Relaxed crystal structures

Ni2ZrSn (Fm-3m), relaxed in PBE:
{"group": "Fm-3m", "cell": {"a": 6.315}, "sites": [["Ni", "8c", 0.25, 0.25, 0.25], ["Zr", "4a", 0, 0, 0], ["Sn", "4b", 0.5, 0.5, 0.5]]}

ZrMnPd2 (Fm-3m), relaxed in r2SCAN:
{"group": "Fm-3m", "cell": {"a": 6.471}, "sites": [["Pd", "8c", 0.25, 0.25, 0.25], ["Zr", "4a", 0, 0, 0], ["Mn", "4b", 0.5, 0.5, 0.5]]}

ZrMnRh2 (Fm-3m), relaxed in r2SCAN:
{"group": "Fm-3m", "cell": {"a": 6.335}, "sites": [["Rh", "8c", 0.25, 0.25, 0.25], ["Zr", "4a", 0, 0, 0], ["Mn", "4b", 0.5, 0.5, 0.5]]}

ZrFeRh2 (Fm-3m), relaxed in r2SCAN:
{"group": "Fm-3m", "cell": {"a": 6.273}, "sites": [["Rh", "8c", 0.25, 0.25, 0.25], ["Zr", "4a", 0, 0, 0], ["Fe", "4b", 0.5, 0.5, 0.5]]}

ZrMnIr2 (Fm-3m), relaxed in r2SCAN:
{"group": "Fm-3m", "cell": {"a": 6.365}, "sites": [["Ir", "8c", 0.25, 0.25, 0.25], ["Zr", "4a", 0, 0, 0], ["Mn", "4b", 0.5, 0.5, 0.5]]}

ZrMnNi2 (Fm-3m), relaxed in r2SCAN:
{"group": "Fm-3m", "cell": {"a": 6.137}, "sites": [["Ni", "8c", 0.25, 0.25, 0.25], ["Zr", "4a", 0, 0, 0], ["Mn", "4b", 0.5, 0.5, 0.5]]}

ZrMnPt2 (Fm-3m), relaxed in r2SCAN:
{"group": "Fm-3m", "cell": {"a": 6.485}, "sites": [["Pt", "8c", 0.25, 0.25, 0.25], ["Zr", "4a", 0, 0, 0], ["Mn", "4b", 0.5, 0.5, 0.5]]}

ZrMnIr2 (Fm-3m), relaxed in PBEsol:
{"group": "Fm-3m", "cell": {"a": 6.302}, "sites": [["Ir", "8c", 0.25, 0.25, 0.25], ["Zr", "4a", 0, 0, 0], ["Mn", "4b", 0.5, 0.5, 0.5]]}

ZrCo2Zn (Fm-3m), relaxed in r2SCAN:
{"group": "Fm-3m", "cell": {"a": 6.062}, "sites": [["Co", "8c", 0.25, 0.25, 0.25], ["Zr", "4a", 0, 0, 0], ["Zn", "4b", 0.5, 0.5, 0.5]]}

ZrMnIr2 (Pmmm), relaxed in r2SCAN:
{"group": "Pmmm", "cell": {"a": 3.078, "b": 3.495, "c": 5.939}, "sites": [["Zr", "1a", 0, 0, 0], ["Mn", "1c", 0, 0, 0.5], ["Ir", "2t", 0.5, 0.5, 0.2627]]}

ZrMnIr2 (P4/mmm), relaxed in r2SCAN:
{"group": "P4/mmm", "cell": {"a": 4.197, "c": 3.589}, "sites": [["Zr", "1a", 0, 0, 0], ["Mn", "1c", 0.5, 0.5, 0], ["Ir", "2e", 0, 0.5, 0.5]]}
